Relaxed structures: Rb4MoS4

One point defect at a time was put into Rb4MoS4: S vacancy; F interstitial. The perfect cell has 36 atoms. Its lattice was held, and the atoms relaxed.

Rb4MoS4 (P-43m), spin-polarized, relaxed in r2SCAN (VASP):
{"group": "P-43m", "cell": {"a": 6.679}, "sites": [["Mo", "1b", 0.5, 0.5, 0.5], ["Rb", "4e", 0.2091, 0.2091, 0.2091], ["S", "4e", 0.2996, 0.2996, 0.7004]]}

A neutral S vacancy in Rb4MoS4 (P-43m), 36-atom cell, spin-polarized, relaxed in r2SCAN (VASP):
{"group": "R3m", "cell": {"a": 18.89, "c": 11.568}, "sites": [["Mo", "3a", 0, 0, 0.0469], ["Mo", "9b", 0.1668, 0.3336, 0.3314], ["Rb", "3a", 0, 0, 0.3095], ["Rb", "9b", 0.0902, 0.1804, 0.9004], ["Rb", "9b", 0.1465, 0.0733, 0.5488], ["Rb", "9b", 0.1671, 0.3343, 0.6242], ["Rb", "18c", 0.0941, 0.3987, 0.9035], ["S", "9b", 0.0043, 0.5022, 0.7975], ["S", "9b", 0.1007, 0.2013, 0.4016], ["S", "9b", 0.1397, 0.0698, 0.0769], ["S", "18c", 0.1028, 0.4035, 0.3968]]}

A neutral S vacancy in Rb4MoS4 (P-43m), 36-atom cell, spin-polarized, relaxed in PBEsol (GPAW):
{"group": "R3m", "cell": {"a": 18.68, "c": 11.439}, "sites": [["Mo", "3a", 0, 0, 0.0503], ["Mo", "9b", 0.1669, 0.3337, 0.3311], ["Rb", "3a", 0, 0, 0.3107], ["Rb", "9b", 0.0892, 0.1785, 0.8999], ["Rb", "9b", 0.1477, 0.0738, 0.5471], ["Rb", "9b", 0.1671, 0.3341, 0.6235], ["Rb", "18c", 0.0934, 0.3983, 0.9041], ["S", "9b", 0.005, 0.5025, 0.7965], ["S", "9b", 0.1007, 0.2013, 0.4022], ["S", "9b", 0.1399, 0.07, 0.078], ["S", "18c", 0.1032, 0.4043, 0.3968]]}

A neutral F interstitial in Rb4MoS4 (P-43m), 36-atom cell, spin-polarized, relaxed in r2SCAN (VASP):
37
Lattice="6.6786 6.6786 6.6786 -6.6786 6.6786 -6.6786 -6.6786 -6.6786 6.6786" pbc="T T T"
S -8.616 4.638 -4.638
S -4.666 8.644 -4.638
Mo -3.34 3.263 -3.263
S -8.711 2.033 -2.033
S -4.638 4.665 -1.964
S -1.964 8.643 -1.938
Rb -11.912 1.35 -1.351
Rb -5.215 1.386 -1.387
Rb -8.029 5.234 -1.351
Rb -5.252 8.047 -1.351
Rb -1.368 11.931 -1.351
F -6.641 -0.038 0.038
Rb -11.912 -1.426 1.427
Rb -1.369 1.351 1.425
Rb -5.253 5.234 1.427
Rb 1.426 5.253 1.446
Rb -1.351 8.029 1.444
Rb -5.217 -1.461 1.464
Rb -8.066 1.387 1.461
S -1.965 4.639 2.013
S -8.644 4.666 2.04
S -4.638 8.616 2.041
S -8.711 -2.108 2.109
S -4.57 2.033 2.109
Mo -3.34 -3.339 3.338
Mo -9.942 3.263 3.339
Mo -3.263 3.34 3.416
S 2.109 4.57 4.647
S -8.616 -4.714 4.713
S -4.638 -2.041 4.742
S -1.964 1.937 4.713
S -4.665 4.638 4.714
Rb -8.029 -1.427 5.31
Rb -5.252 1.351 5.31
Rb -1.386 5.215 5.292
Rb -1.351 1.369 8.104
S -4.639 1.965 8.692

A neutral F interstitial in Rb4MoS4 (P-43m), 36-atom cell, spin-polarized, relaxed in PBEsol (GPAW):
37
Lattice="6.6042 6.6042 6.6042 -6.6042 6.6042 -6.6042 -6.6042 -6.6042 6.6042" pbc="T T T"
S -8.514 4.592 -4.592
S -4.619 8.541 -4.592
Mo -3.308 3.222 -3.222
S -8.613 2.009 -2.008
S -4.593 4.62 -1.938
S -1.938 8.542 -1.909
Rb -5.154 1.378 -1.377
Rb -11.777 1.342 -1.342
Rb -7.946 5.173 -1.342
Rb -5.188 7.962 -1.342
Rb -1.357 11.792 -1.342
F -6.567 -0.037 0.037
Rb -11.776 -1.417 1.416
Rb -1.356 1.341 1.418
Rb -5.187 5.172 1.416
Rb 1.417 5.187 1.431
Rb -1.341 7.945 1.433
Rb -7.98 1.376 1.454
S -8.541 4.619 2.012
S -1.937 4.592 1.985
S -4.592 8.514 2.012
S -8.612 -2.084 2.083
S -4.52 2.008 2.083
Mo -3.307 -3.297 3.297
Mo -9.826 3.222 3.297
Mo -3.222 3.308 3.382
S 2.083 4.521 4.595
S -8.515 -4.667 4.668
S -4.593 -2.012 4.693
S -1.937 1.911 4.668
S -4.62 4.593 4.667
Rb -7.946 -1.416 5.247
Rb -5.188 1.342 5.247
Rb -1.378 5.154 5.227
Rb -1.341 1.356 8.022
Rb 1.453 5.151 8.053
S -4.592 1.937 8.589
